Relaxed surfaces of NiAl3Pd3Hg2 (Amm2)

Miller indices refer to the conventional cell with roughly a = 3.0 Å, b = 3.0 Å, c = 31.4 Å. A slab's termination, or an adsorbate's site, needn't be the most stable one. Unless it was free, the lattice is the bulk crystal's, which may come from another functional.

A (001) slab (3 Al, 2 Hg, 1 Ni and 3 Pd atoms), relaxed in r2SCAN with the first 5 atoms held:
9
Lattice="2.9771 0 0 0 2.9894 0 0 0 27.328" pbc="T T F"
Hg 0 1.495 5.84
Pd 1.489 0 7.958
Al 0 1.495 9.457
Ni 1.489 0 10.842
Al 0 1.495 12.204
Pd 1.489 0 13.77
Al 0 1.495 15.381
Pd 1.489 0 16.861
Hg 0 1.495 19.01

A (001) slab with H added as an adsorbate (15 Al, 1 H, 10 Hg, 5 Ni and 15 Pd atoms), relaxed in r2SCAN with the first 25 atoms held:
46
Lattice="-5.9543 2.9894 0 -2.9771 -5.9789 0 0 0 27.328" pbc="T T F"
Hg -2.977 -4.484 5.84
Hg -5.954 -1.495 5.84
Hg -2.977 -1.495 5.84
Hg -5.954 1.495 5.84
Hg -2.977 1.495 5.84
Pd -7.443 -2.989 7.958
Pd -4.466 -2.989 7.958
Pd -1.489 -2.989 7.958
Pd -4.466 0 7.958
Pd -1.489 0 7.958
Al -2.977 -4.484 9.457
Al -5.954 -1.495 9.457
Al -2.977 -1.495 9.457
Al -5.954 1.495 9.457
Al -2.977 1.495 9.457
Ni -7.443 -2.989 10.842
Ni -4.466 -2.989 10.842
Ni -1.489 -2.989 10.842
Ni -4.466 0 10.842
Ni -1.489 0 10.842
Al -2.977 -4.484 12.204
Al -5.954 -1.495 12.204
Al -2.977 -1.495 12.204
Al -5.954 1.495 12.204
Al -2.977 1.495 12.204
Pd -7.449 -2.997 13.815
Pd -4.462 -2.985 13.754
Pd -1.489 -2.989 13.782
Pd -4.47 -0.004 13.754
Pd -1.482 0.007 13.815
Al -2.994 -4.464 15.402
Al -5.938 -1.503 15.385
Al -2.993 -1.486 15.385
Al -5.938 1.474 15.402
Al -2.977 1.495 15.404
Pd -1.489 -2.989 16.797
Pd -7.483 -2.988 16.881
Pd -4.493 -2.978 16.881
Pd -4.438 -0.011 16.881
Pd -1.449 -0.001 16.881
H 0 0 17.874
Hg -2.815 -1.633 18.944
Hg -6.117 -1.356 18.944
Hg -2.977 1.495 18.986
Hg -3.084 -4.442 20.174
Hg -5.847 1.452 20.174

A (001) slab with H added as an adsorbate (15 Al, 1 H, 10 Hg, 5 Ni and 15 Pd atoms), relaxed in r2SCAN with the first 20 atoms held:
46
Lattice="-5.9543 2.9894 0 -2.9771 -5.9789 0 0 0 27.328" pbc="T T F"
Hg -2.977 -4.484 5.828
Hg -5.954 -1.495 5.828
Hg -2.977 -1.495 5.828
Hg -5.954 1.495 5.828
Hg -2.977 1.495 5.828
Pd -7.443 -2.989 7.966
Pd -4.466 -2.989 7.966
Pd -1.489 -2.989 7.966
Pd -4.466 0 7.966
Pd -1.489 0 7.966
Al -2.977 -4.484 9.451
Al -5.954 -1.495 9.451
Al -2.977 -1.495 9.451
Al -5.954 1.495 9.451
Al -2.977 1.495 9.451
Pd -7.443 -2.989 11.041
Pd -4.466 -2.989 11.041
Pd -1.489 -2.989 11.041
Pd -4.466 0 11.041
Pd -1.489 0 11.041
Al -2.974 -4.485 12.623
Al -5.96 -1.496 12.626
Al -2.976 -1.49 12.622
Al -5.953 1.494 12.613
Al -2.976 1.49 12.627
Ni -7.45 -3.004 13.99
Ni -4.465 -2.985 13.951
Ni -1.488 -2.978 13.987
Ni -4.476 -0.002 13.989
Ni -1.472 -0.007 13.989
Al -5.934 -4.482 15.381
Al -2.987 -4.465 15.377
Al -5.952 -1.515 15.387
Al -2.996 -1.506 15.378
Al -5.95 1.472 15.368
Pd -7.469 -3.013 16.879
Pd -4.484 -3.002 16.908
Pd -1.503 -3.008 16.854
Pd -4.434 -0.013 16.857
Pd -1.466 -0.032 16.876
H -5.953 1.928 17.328
Hg -3.025 -4.529 19.043
Hg -6.105 -4.398 19.029
Hg -2.847 -1.476 18.991
Hg -5.929 -1.286 18.999
Hg -5.964 1.557 20.198

A (001) slab with H added as an adsorbate (15 Al, 1 H, 10 Hg, 5 Ni and 15 Pd atoms), relaxed in r2SCAN with the first 20 atoms held:
46
Lattice="-5.9543 2.9894 0 -2.9771 -5.9789 0 0 0 27.328" pbc="T T F"
Hg -2.977 -4.484 5.828
Hg -5.954 -1.495 5.828
Hg -2.977 -1.495 5.828
Hg -5.954 1.495 5.828
Hg -2.977 1.495 5.828
Pd -7.443 -2.989 7.966
Pd -4.466 -2.989 7.966
Pd -1.489 -2.989 7.966
Pd -4.466 0 7.966
Pd -1.489 0 7.966
Al -2.977 -4.484 9.451
Al -5.954 -1.495 9.451
Al -2.977 -1.495 9.451
Al -5.954 1.495 9.451
Al -2.977 1.495 9.451
Pd -7.443 -2.989 11.041
Pd -4.466 -2.989 11.041
Pd -1.489 -2.989 11.041
Pd -4.466 0 11.041
Pd -1.489 0 11.041
Al -5.955 -4.478 12.627
Al -2.977 -4.484 12.618
Al -5.954 -1.501 12.627
Al -2.971 -1.494 12.628
Al -5.96 1.494 12.628
Ni -4.466 0 13.948
Ni -7.46 -2.989 13.994
Ni -4.448 -2.99 13.994
Ni -7.442 -0.018 13.993
Ni -1.489 0.018 13.993
Al -5.97 -4.468 15.381
Al -2.977 -4.484 15.383
Al -5.939 -1.511 15.381
Al -2.961 -1.48 15.381
Al -5.97 1.48 15.381
Pd -4.466 0 16.838
Pd -7.476 -2.971 16.878
Pd -4.433 -3.008 16.878
Pd -7.459 -0.035 16.877
Pd -1.473 0.035 16.877
Hg -5.908 -1.514 18.975
Hg -2.958 -1.45 18.97
Hg -5.973 1.45 18.97
Hg -3.023 1.514 18.975
Hg -2.977 -4.484 19.057
H -2.977 -4.484 20.747

A (001) slab (15 Al, 10 Hg, 5 Ni and 15 Pd atoms), relaxed in r2SCAN with the first 25 atoms held:
45
Lattice="-5.9543 2.9894 0 -2.9771 -5.9789 0 0 0 27.328" pbc="T T F"
Hg -2.977 -4.484 5.84
Hg -5.954 -1.495 5.84
Hg -2.977 -1.495 5.84
Hg -5.954 1.495 5.84
Hg -2.977 1.495 5.84
Pd -7.443 -2.989 7.958
Pd -4.466 -2.989 7.958
Pd -1.489 -2.989 7.958
Pd -4.466 0 7.958
Pd -1.489 0 7.958
Al -2.977 -4.484 9.457
Al -5.954 -1.495 9.457
Al -2.977 -1.495 9.457
Al -5.954 1.495 9.457
Al -2.977 1.495 9.457
Ni -7.443 -2.989 10.842
Ni -4.466 -2.989 10.842
Ni -1.489 -2.989 10.842
Ni -4.466 0 10.842
Ni -1.489 0 10.842
Al -2.977 -4.484 12.204
Al -5.954 -1.495 12.204
Al -2.977 -1.495 12.204
Al -5.954 1.495 12.204
Al -2.977 1.495 12.204
Pd -7.443 -2.989 13.771
Pd -4.465 -2.989 13.77
Pd -1.489 -2.989 13.77
Pd -4.466 0 13.77
Pd -1.489 0 13.771
Al -2.977 -4.483 15.39
Al -5.954 -1.494 15.391
Al -2.978 -1.495 15.391
Al -5.955 1.494 15.39
Al -2.977 1.495 15.39
Pd -7.444 -2.988 16.863
Pd -4.467 -2.991 16.868
Pd -1.489 -2.989 16.866
Pd -4.465 0.001 16.868
Pd -1.487 -0.002 16.863
Hg -2.977 -4.485 19.05
Hg -5.956 -1.495 19.041
Hg -2.976 -1.494 19.041
Hg -5.954 1.495 19.05
Hg -2.977 1.495 19.04

A (001) slab with O added as an adsorbate (15 Al, 10 Hg, 5 Ni, 1 O and 15 Pd atoms), relaxed in r2SCAN with the first 20 atoms held:
46
Lattice="-5.9543 2.9894 0 -2.9771 -5.9789 0 0 0 27.328" pbc="T T F"
Hg -2.977 -4.484 5.828
Hg -5.954 -1.495 5.828
Hg -2.977 -1.495 5.828
Hg -5.954 1.495 5.828
Hg -2.977 1.495 5.828
Pd -7.443 -2.989 7.966
Pd -4.466 -2.989 7.966
Pd -1.489 -2.989 7.966
Pd -4.466 0 7.966
Pd -1.489 0 7.966
Al -2.977 -4.484 9.451
Al -5.954 -1.495 9.451
Al -2.977 -1.495 9.451
Al -5.954 1.495 9.451
Al -2.977 1.495 9.451
Pd -7.443 -2.989 11.041
Pd -4.466 -2.989 11.041
Pd -1.489 -2.989 11.041
Pd -4.466 0 11.041
Pd -1.489 0 11.041
Al -5.954 -4.483 12.615
Al -2.978 -4.485 12.615
Al -5.956 -1.495 12.615
Al -2.977 -1.495 12.611
Al -5.953 1.494 12.615
Ni -7.444 -2.99 14.01
Ni -4.462 -2.986 13.988
Ni -1.492 -2.985 13.986
Ni -4.463 -0.006 13.986
Ni -1.494 -0.003 13.985
Al -2.974 -4.486 15.361
Al -5.957 -1.498 15.362
Al -2.977 -1.495 15.378
Al -5.952 1.497 15.361
Al -2.98 1.497 15.361
Pd -7.443 -2.989 16.808
Pd -4.446 -2.995 16.819
Pd -1.482 -2.97 16.818
Pd -4.471 -0.019 16.818
Pd -1.506 0.006 16.816
Hg -2.978 -4.137 18.927
Hg -5.609 -1.483 18.924
Hg -2.966 1.16 18.92
Hg -6.287 1.494 18.917
O -7.437 -2.983 19.163
Hg -2.967 -1.489 20.405

A (001) slab with O added as an adsorbate (15 Al, 10 Hg, 5 Ni, 1 O and 15 Pd atoms), relaxed in r2SCAN with the first 25 atoms held:
46
Lattice="-5.9543 2.9894 0 -2.9771 -5.9789 0 0 0 27.328" pbc="T T F"
Hg -2.977 -4.484 5.84
Hg -5.954 -1.495 5.84
Hg -2.977 -1.495 5.84
Hg -5.954 1.495 5.84
Hg -2.977 1.495 5.84
Pd -7.443 -2.989 7.958
Pd -4.466 -2.989 7.958
Pd -1.489 -2.989 7.958
Pd -4.466 0 7.958
Pd -1.489 0 7.958
Al -2.977 -4.484 9.457
Al -5.954 -1.495 9.457
Al -2.977 -1.495 9.457
Al -5.954 1.495 9.457
Al -2.977 1.495 9.457
Ni -7.443 -2.989 10.842
Ni -4.466 -2.989 10.842
Ni -1.489 -2.989 10.842
Ni -4.466 0 10.842
Ni -1.489 0 10.842
Al -2.977 -4.484 12.204
Al -5.954 -1.495 12.204
Al -2.977 -1.495 12.204
Al -5.954 1.495 12.204
Al -2.977 1.495 12.204
Pd -7.453 -2.984 13.791
Pd -4.466 -2.989 13.798
Pd -7.433 -0.005 13.791
Pd -4.461 0.01 13.792
Pd -1.494 -0.01 13.792
Al -5.953 -4.479 15.38
Al -2.982 -4.483 15.38
Al -5.95 -1.496 15.38
Al -2.979 -1.5 15.38
Al -5.954 1.495 15.409
Pd -7.455 -2.986 16.834
Pd -4.466 -2.989 16.821
Pd -7.431 -0.004 16.834
Pd -4.462 0.012 16.834
Pd -1.493 -0.012 16.834
Hg -2.963 -4.775 18.932
Hg -2.689 -1.481 18.929
Hg -5.968 -1.204 18.932
Hg -3.266 1.481 18.929
O -4.466 -2.989 19.325
Hg -5.954 1.495 20.284

A (001) slab with O added as an adsorbate (15 Al, 10 Hg, 5 Ni, 1 O and 15 Pd atoms), relaxed in r2SCAN with the first 20 atoms held:
46
Lattice="-5.9543 2.9894 0 -2.9771 -5.9789 0 0 0 27.328" pbc="T T F"
Hg -2.977 -4.484 5.828
Hg -5.954 -1.495 5.828
Hg -2.977 -1.495 5.828
Hg -5.954 1.495 5.828
Hg -2.977 1.495 5.828
Pd -7.443 -2.989 7.966
Pd -4.466 -2.989 7.966
Pd -1.489 -2.989 7.966
Pd -4.466 0 7.966
Pd -1.489 0 7.966
Al -2.977 -4.484 9.451
Al -5.954 -1.495 9.451
Al -2.977 -1.495 9.451
Al -5.954 1.495 9.451
Al -2.977 1.495 9.451
Pd -7.443 -2.989 11.041
Pd -4.466 -2.989 11.041
Pd -1.489 -2.989 11.041
Pd -4.466 0 11.041
Pd -1.489 0 11.041
Al -5.957 -4.481 12.622
Al -2.975 -4.487 12.622
Al -5.953 -1.494 12.625
Al -2.977 -1.495 12.619
Al -5.955 1.494 12.625
Ni -7.443 -2.989 13.995
Ni -4.458 -2.994 13.975
Ni -1.492 -2.996 13.97
Ni -4.462 0.007 13.97
Ni -1.496 0.005 13.975
Al -5.96 -4.472 15.382
Al -2.971 -4.497 15.382
Al -5.946 -1.488 15.379
Al -2.977 -1.495 15.368
Al -5.963 1.488 15.379
Pd -4.46 -2.984 16.836
Pd -1.494 -0.005 16.836
Pd -7.443 -2.989 16.894
Pd -1.503 -3.018 16.863
Pd -4.452 0.028 16.863
Hg -2.843 -4.507 18.931
Hg -2.977 -1.495 18.949
Hg -3.111 1.517 18.931
Hg -5.865 -1.479 18.995
Hg -6.044 1.479 18.995
O -4.466 -4.484 20.257

A (001) slab (15 Al, 10 Hg, 5 Ni and 15 Pd atoms), relaxed in r2SCAN with the first 20 atoms held:
45
Lattice="-5.9543 2.9894 0 -2.9771 -5.9789 0 0 0 27.328" pbc="T T F"
Hg -2.977 -4.484 5.828
Hg -5.954 -1.495 5.828
Hg -2.977 -1.495 5.828
Hg -5.954 1.495 5.828
Hg -2.977 1.495 5.828
Pd -7.443 -2.989 7.966
Pd -4.466 -2.989 7.966
Pd -1.489 -2.989 7.966
Pd -4.466 0 7.966
Pd -1.489 0 7.966
Al -2.977 -4.484 9.451
Al -5.954 -1.495 9.451
Al -2.977 -1.495 9.451
Al -5.954 1.495 9.451
Al -2.977 1.495 9.451
Pd -7.443 -2.989 11.041
Pd -4.466 -2.989 11.041
Pd -1.489 -2.989 11.041
Pd -4.466 0 11.041
Pd -1.489 0 11.041
Al -2.975 -4.484 12.617
Al -5.955 -1.497 12.617
Al -2.977 -1.495 12.616
Al -5.954 1.496 12.617
Al -2.979 1.495 12.617
Ni -7.443 -2.989 13.972
Ni -4.464 -2.992 13.965
Ni -7.44 0.002 13.965
Ni -4.468 -0.001 13.965
Ni -1.49 0.003 13.965
Al -2.972 -4.486 15.368
Al -5.956 -1.5 15.368
Al -2.977 -1.495 15.361
Al -5.953 1.499 15.367
Al -2.982 1.496 15.367
Pd -7.443 -2.99 16.867
Pd -4.46 -2.993 16.852
Pd -1.486 -2.984 16.852
Pd -4.469 -0.006 16.852
Pd -1.495 0.003 16.852
Hg -2.979 -4.485 18.975
Hg -5.95 -1.5 18.974
Hg -2.979 -1.502 19.023
Hg -5.962 1.487 18.974
Hg -2.978 1.481 18.974
